Relaxed structures: CaWO4

One point defect at a time was put into CaWO4: O vacancy (4-fold site); W vacancy; Ar interstitial. The perfect cell has 24 atoms. Its lattice was held, and the atoms relaxed.

CaWO4 (P2/c), relaxed in r2SCAN (our DFT code):
{"group": "P2/c", "cell": {"a": 5.164, "b": 5.746, "c": 5.179, "beta": 93.9}, "sites": [["Ca", "2f", 0.5, 0.2173, 0.75], ["O", "4g", 0.2081, 0.4152, 0.9792], ["O", "4g", 0.2357, 0.1184, 0.3864], ["W", "2e", 0, 0.3169, 0.25]]}

CaWO4 (P2/c), relaxed in r2SCAN+D3(BJ) (our DFT code):
{"group": "P2/c", "cell": {"a": 5.142, "b": 5.624, "c": 5.201, "beta": 94.91}, "sites": [["Ca", "2e", 0, 0.2278, 0.75], ["O", "4g", 0.2655, 0.1088, 0.109], ["O", "4g", 0.2855, 0.4211, 0.507], ["W", "2f", 0.5, 0.3124, 0.25]]}

CaWO4 (P2/c), relaxed in LDA (SIESTA):
{"group": "P2/c", "cell": {"a": 5.11, "b": 5.495, "c": 5.17, "beta": 95.99}, "sites": [["Ca", "2e", 0, 0.2333, 0.75], ["O", "4g", 0.2605, 0.1003, 0.1111], ["O", "4g", 0.2826, 0.4265, 0.5043], ["W", "2f", 0.5, 0.312, 0.25]]}

A neutral O vacancy (4-fold site) in CaWO4 (P2/c), 24-atom cell, relaxed in HSE06 (our DFT code):
23
Lattice="-4.8743 0 -5.1625 5.4489 0 -5.1049 5.1616 -5.8579 0.0288" pbc="T T T"
W 3.071 -3.972 -8.969
Ca 0.574 -1.24 -8.981
O 4.252 -5.077 -8.258
O 4.057 -2.385 -7.849
O 1.933 -3.433 -7.556
O 1.761 -0.746 -7.037
Ca 5.588 -4.546 -6.411
W 2.967 -1.873 -6.366
O -1.058 -0.755 -5.795
O 4.126 -0.727 -5.677
O -1.219 -3.416 -5.294
O 3.952 -3.405 -5.3
O 6.909 -2.527 -5.067
O 1.818 -2.423 -4.944
O 6.784 -5.128 -4.492
O 1.532 -5.068 -4.372
Ca 0.189 -1.208 -3.923
W 2.839 -3.981 -3.816
O 3.948 -5.099 -3.028
O 3.778 -2.393 -2.789
O 1.434 -0.878 -2.011
W 2.677 -1.932 -1.329
Ca 5.267 -4.644 -1.185

A neutral O vacancy (4-fold site) in CaWO4 (P2/c), 24-atom cell, relaxed in PBEsol (our DFT code):
23
Lattice="-4.819 0 -5.1269 5.4772 0 -5.1546 5.1481 -5.7514 -0.0139" pbc="T T T"
W 3.141 -3.915 -9.002
Ca 0.651 -1.244 -8.992
O 4.327 -5.038 -8.293
O 4.138 -2.365 -7.853
O 1.968 -3.342 -7.608
O 1.813 -0.666 -7.074
Ca 5.626 -4.446 -6.46
W 3.007 -1.821 -6.4
O -0.986 -0.699 -5.805
O 4.178 -0.67 -5.702
O -1.154 -3.333 -5.254
O 3.999 -3.343 -5.301
O 6.907 -2.503 -5.165
O 1.836 -2.39 -4.992
O 6.788 -5.084 -4.554
O 1.559 -5.011 -4.398
Ca 0.203 -1.218 -3.94
W 2.874 -3.917 -3.838
O 3.978 -5.058 -3.052
O 3.803 -2.352 -2.808
O 1.416 -0.812 -2.038
W 2.66 -1.883 -1.358
Ca 5.27 -4.529 -1.227

A neutral O vacancy (4-fold site) in CaWO4 (P2/c), 24-atom cell, relaxed in r2SCAN (our DFT code):
23
Lattice="-4.8303 0 -5.15 5.4983 0 -5.1857 5.1643 -5.7463 -0.0178" pbc="T T T"
W 3.16 -3.927 -9.057
Ca 0.647 -1.27 -9.048
O 4.326 -5.052 -8.334
O 4.18 -2.383 -7.851
O 1.983 -3.342 -7.689
O 1.832 -0.679 -7.127
Ca 5.632 -4.42 -6.503
W 3.03 -1.811 -6.431
O -1.018 -0.666 -5.807
O 4.172 -0.646 -5.728
O 4.032 -3.31 -5.291
O -1.14 -3.306 -5.242
O 6.94 -2.494 -5.22
O 1.84 -2.401 -5.051
O 6.833 -5.083 -4.612
O 1.582 -5.03 -4.455
Ca 0.203 -1.233 -3.962
W 2.877 -3.937 -3.863
O 3.981 -5.068 -3.071
O 3.818 -2.369 -2.781
O 1.444 -0.801 -2.069
W 2.676 -1.858 -1.361
Ca 5.282 -4.497 -1.247

A neutral O vacancy (4-fold site) in CaWO4 (P2/c), 24-atom cell, relaxed in r2SCAN+D3(BJ) (our DFT code):
23
Lattice="-4.7624 0 -5.1224 5.5215 0 -5.252 5.142 -5.6239 -0.0648" pbc="T T T"
W 3.231 -3.865 -9.121
Ca 0.713 -1.283 -9.096
O 4.384 -5.003 -8.403
O 4.269 -2.369 -7.854
O 2.041 -3.262 -7.776
O 1.889 -0.635 -7.189
Ca 5.644 -4.302 -6.576
W 3.082 -1.76 -6.481
O -0.969 -0.591 -5.805
O 4.203 -0.574 -5.786
O 4.09 -3.2 -5.276
O 6.949 -2.452 -5.341
O -1.066 -3.204 -5.195
O 1.862 -2.366 -5.129
O 6.842 -5.015 -4.71
O 1.61 -4.958 -4.51
Ca 0.226 -1.244 -3.979
W 2.889 -3.862 -3.896
O 3.986 -5.009 -3.117
O 3.854 -2.343 -2.758
O 1.455 -0.74 -2.111
W 2.673 -1.797 -1.386
Ca 5.265 -4.352 -1.311

A neutral W vacancy in CaWO4 (P2/c), 24-atom cell, relaxed in HSE06 (our DFT code):
23
Lattice="-4.8743 0 -5.1625 5.4489 0 -5.1049 5.1616 -5.8579 0.0288" pbc="T T T"
Ca 0.503 -1.379 -8.984
W 3.142 -4.021 -8.762
O 4.025 -5.101 -7.708
O 1.84 -3.124 -7.733
O 4.131 -2.339 -7.609
O 1.813 -0.488 -7.195
O -1.543 -1.58 -6.475
W 2.94 -1.607 -6.403
Ca 5.737 -4.239 -6.305
O 4.066 -0.488 -5.611
O 6.901 -2.451 -5.305
O 1.749 -2.339 -5.197
O 1.855 -5.101 -5.097
O 4.04 -3.124 -5.072
O -0.996 -3.492 -4.748
O 6.851 -5.136 -4.395
W 2.738 -4.021 -4.043
Ca 0.215 -1.496 -3.85
O 3.903 -5.136 -3.248
O 1.426 -3.492 -2.953
O 3.853 -2.451 -2.338
Ca 5.017 -4.239 -1.338
O 1.974 -1.58 -1.226

A neutral W vacancy in CaWO4 (P2/c), 24-atom cell, relaxed in PBEsol (our DFT code):
23
Lattice="-4.819 0 -5.1269 5.4772 0 -5.1546 5.1481 -5.7514 -0.0139" pbc="T T T"
Ca 0.576 -1.166 -8.996
W 3.222 -3.898 -8.859
O 4.209 -5.042 -7.902
O 4.179 -2.28 -7.728
O 1.964 -3.16 -7.613
O 1.814 -0.482 -7.16
O -1.559 -1.532 -6.536
W 2.985 -1.635 -6.433
Ca 5.773 -4.181 -6.345
O 4.157 -0.482 -5.705
O 4.007 -3.16 -5.253
O 6.906 -2.498 -5.093
O 1.791 -2.28 -5.138
O 1.762 -5.042 -4.964
O -0.949 -3.335 -4.839
O 6.851 -5.082 -4.433
W 2.748 -3.898 -4.006
Ca 0.247 -1.398 -3.856
O 3.939 -5.082 -3.305
O 1.443 -3.335 -2.872
O 3.883 -2.498 -2.646
Ca 5.016 -4.181 -1.394
O 2.053 -1.532 -1.175

A neutral W vacancy in CaWO4 (P2/c), 24-atom cell, relaxed in r2SCAN (our DFT code):
23
Lattice="-4.8303 0 -5.15 5.4983 0 -5.1857 5.1643 -5.7463 -0.0178" pbc="T T T"
Ca 0.585 -1.295 -9.044
W 3.207 -3.939 -8.908
O 4.122 -5.057 -7.894
O 1.926 -3.093 -7.798
O 4.226 -2.307 -7.666
O 1.874 -0.448 -7.264
W 3 -1.582 -6.469
O -1.515 -1.522 -6.522
Ca 5.758 -4.15 -6.439
O 4.125 -0.448 -5.673
O 6.942 -2.441 -5.321
O 1.773 -2.307 -5.271
O 4.074 -3.093 -5.139
O 1.877 -5.057 -5.044
O -0.953 -3.37 -4.787
O 6.861 -5.076 -4.531
W 2.793 -3.939 -4.029
Ca 0.25 -1.438 -3.876
O 3.968 -5.076 -3.256
O 1.454 -3.37 -2.965
O 3.887 -2.441 -2.467
Ca 5.072 -4.15 -1.349
O 2.016 -1.522 -1.229

A neutral W vacancy in CaWO4 (P2/c), 24-atom cell, relaxed in r2SCAN+D3(BJ) (our DFT code):
23
Lattice="-4.7624 0 -5.1224 5.5215 0 -5.252 5.142 -5.6239 -0.0648" pbc="T T T"
Ca 0.664 -1.223 -9.078
W 3.286 -3.85 -8.99
O 4.226 -4.999 -8.026
O 2.004 -3.055 -7.823
O 4.289 -2.27 -7.731
O 1.92 -0.424 -7.29
Ca 5.783 -4.061 -6.526
W 3.045 -1.574 -6.516
O -1.459 -1.461 -6.536
O 4.171 -0.424 -5.743
O 6.96 -2.383 -5.37
O 1.802 -2.27 -5.301
O 4.087 -3.055 -5.209
O 1.865 -4.999 -5.007
O -0.905 -3.271 -4.809
O 6.857 -4.986 -4.619
W 2.805 -3.85 -4.043
Ca 0.285 -1.374 -3.89
O 3.997 -4.986 -3.291
O 1.475 -3.271 -2.972
O 3.893 -2.383 -2.54
Ca 5.071 -4.061 -1.384
O 2.029 -1.461 -1.245

A neutral W vacancy in CaWO4 (P2/c), 24-atom cell, relaxed in LDA (SIESTA):
23
Lattice="-4.6836 0 -5.0391 5.5344 0 -5.265 5.109 -5.4951 -0.1129" pbc="T T T"
W 3.355 -3.722 -8.993
Ca 0.744 -1.147 -9.016
O 4.342 -4.917 -8.082
O 4.332 -2.229 -7.762
O 2.087 -3.022 -7.716
O 1.928 -0.4 -7.21
Ca 5.794 -3.972 -6.534
W 3.086 -1.574 -6.497
O -1.416 -1.401 -6.505
O 4.244 -0.4 -5.783
O 4.085 -3.022 -5.277
O 6.95 -2.382 -5.253
O 1.841 -2.229 -5.231
O 1.831 -4.917 -4.911
O -0.851 -3.129 -4.828
O 6.828 -4.906 -4.633
W 2.817 -3.722 -4
Ca 0.319 -1.305 -3.864
O 4.028 -4.906 -3.321
O 1.489 -3.129 -2.9
O 3.906 -2.382 -2.701
Ca 5.062 -3.972 -1.42
O 2.054 -1.401 -1.223

A neutral Ar interstitial in CaWO4 (P2/c), 24-atom cell, relaxed in HSE06 (our DFT code):
25
Lattice="-4.8743 0 -5.1625 5.4489 0 -5.1049 5.1616 -5.8579 0.0288" pbc="T T T"
W 3.294 -4.013 -8.898
Ar 2.299 -0.521 -8.565
O 4.438 -5.205 -8.223
O 4.14 -2.437 -7.948
O 2.115 -3.454 -7.457
W 2.952 -1.992 -6.373
O 1.322 -1.244 -6.305
Ca 5.583 -4.769 -6.206
O 4.04 -0.59 -6.162
O -1.261 -0.762 -5.64
O 4.093 -3.246 -5.408
O -1.15 -3.488 -5.251
O 6.909 -2.57 -4.961
O 1.662 -4.385 -4.943
O 2.532 -1.943 -4.399
O 6.916 -5.114 -4.347
Ca 4.85 -1.364 -4.092
Ca 0.332 -1.292 -4.023
W 2.872 -3.763 -3.833
O 4.182 -4.955 -3.555
O 3.951 -2.572 -2.46
O 1.767 -3.662 -2.329
O 1.425 -0.914 -1.998
Ca 5.154 -4.57 -1.552
W 2.583 -1.982 -1.205

A neutral Ar interstitial in CaWO4 (P2/c), 24-atom cell, relaxed in PBEsol (our DFT code):
25
Lattice="-4.819 0 -5.1269 5.4772 0 -5.1546 5.1481 -5.7514 -0.0139" pbc="T T T"
W 3.372 -3.944 -8.942
Ar 2.401 -0.541 -8.554
O 4.517 -5.161 -8.277
O 4.231 -2.418 -7.937
O 2.155 -3.39 -7.51
W 2.975 -1.95 -6.39
Ca 5.619 -4.666 -6.281
O 1.318 -1.216 -6.319
O 4.07 -0.537 -6.172
O -1.219 -0.671 -5.654
O 4.128 -3.203 -5.42
O -1.072 -3.377 -5.226
O 1.687 -4.354 -4.969
O 6.925 -2.51 -5.041
O 6.924 -5.044 -4.433
O 2.559 -1.889 -4.419
Ca 4.899 -1.359 -4.135
Ca 0.343 -1.291 -4.058
W 2.907 -3.715 -3.853
O 4.233 -4.907 -3.579
O 3.975 -2.522 -2.482
O 1.78 -3.602 -2.349
O 1.399 -0.855 -2.047
Ca 5.145 -4.478 -1.589
W 2.575 -1.92 -1.249

A neutral Ar interstitial in CaWO4 (P2/c), 24-atom cell, relaxed in r2SCAN (our DFT code):
25
Lattice="-4.8303 0 -5.15 5.4983 0 -5.1857 5.1643 -5.7463 -0.0178" pbc="T T T"
W 3.398 -3.95 -8.991
Ar 2.414 -0.542 -8.588
O 4.533 -5.165 -8.326
O 4.256 -2.424 -7.974
O 2.172 -3.388 -7.569
W 2.997 -1.96 -6.425
O 1.336 -1.244 -6.351
Ca 5.646 -4.66 -6.323
O 4.079 -0.544 -6.203
O -1.228 -0.663 -5.673
O 4.13 -3.216 -5.46
O -1.077 -3.371 -5.238
O 6.943 -2.496 -5.102
O 1.697 -4.348 -4.99
O 6.962 -5.033 -4.474
O 2.581 -1.893 -4.443
Ca 4.934 -1.376 -4.16
Ca 0.349 -1.29 -4.077
W 2.907 -3.71 -3.871
O 4.242 -4.885 -3.589
O 3.973 -2.509 -2.485
O 1.78 -3.593 -2.376
O 1.419 -0.833 -2.064
Ca 5.164 -4.468 -1.594
W 2.582 -1.898 -1.259

A neutral Ar interstitial in CaWO4 (P2/c), 24-atom cell, relaxed in r2SCAN+D3(BJ) (our DFT code):
25
Lattice="-4.7624 0 -5.1224 5.5215 0 -5.252 5.142 -5.6239 -0.0648" pbc="T T T"
W 3.469 -3.871 -9.059
Ar 2.52 -0.56 -8.605
O 4.592 -5.099 -8.41
O 4.347 -2.408 -7.981
O 2.222 -3.318 -7.649
W 3.037 -1.923 -6.461
Ca 5.675 -4.535 -6.431
O 1.365 -1.229 -6.398
O 4.114 -0.509 -6.229
O -1.176 -0.585 -5.694
O 4.148 -3.178 -5.491
O -1.012 -3.261 -5.218
O 6.947 -2.422 -5.219
O 1.716 -4.294 -5.007
O 6.961 -4.935 -4.581
O 2.615 -1.84 -4.484
Ca 4.988 -1.376 -4.208
Ca 0.369 -1.277 -4.11
W 2.929 -3.643 -3.898
O 4.274 -4.802 -3.612
O 3.975 -2.444 -2.513
O 1.789 -3.516 -2.411
O 1.416 -0.768 -2.116
Ca 5.153 -4.357 -1.63
W 2.574 -1.828 -1.303
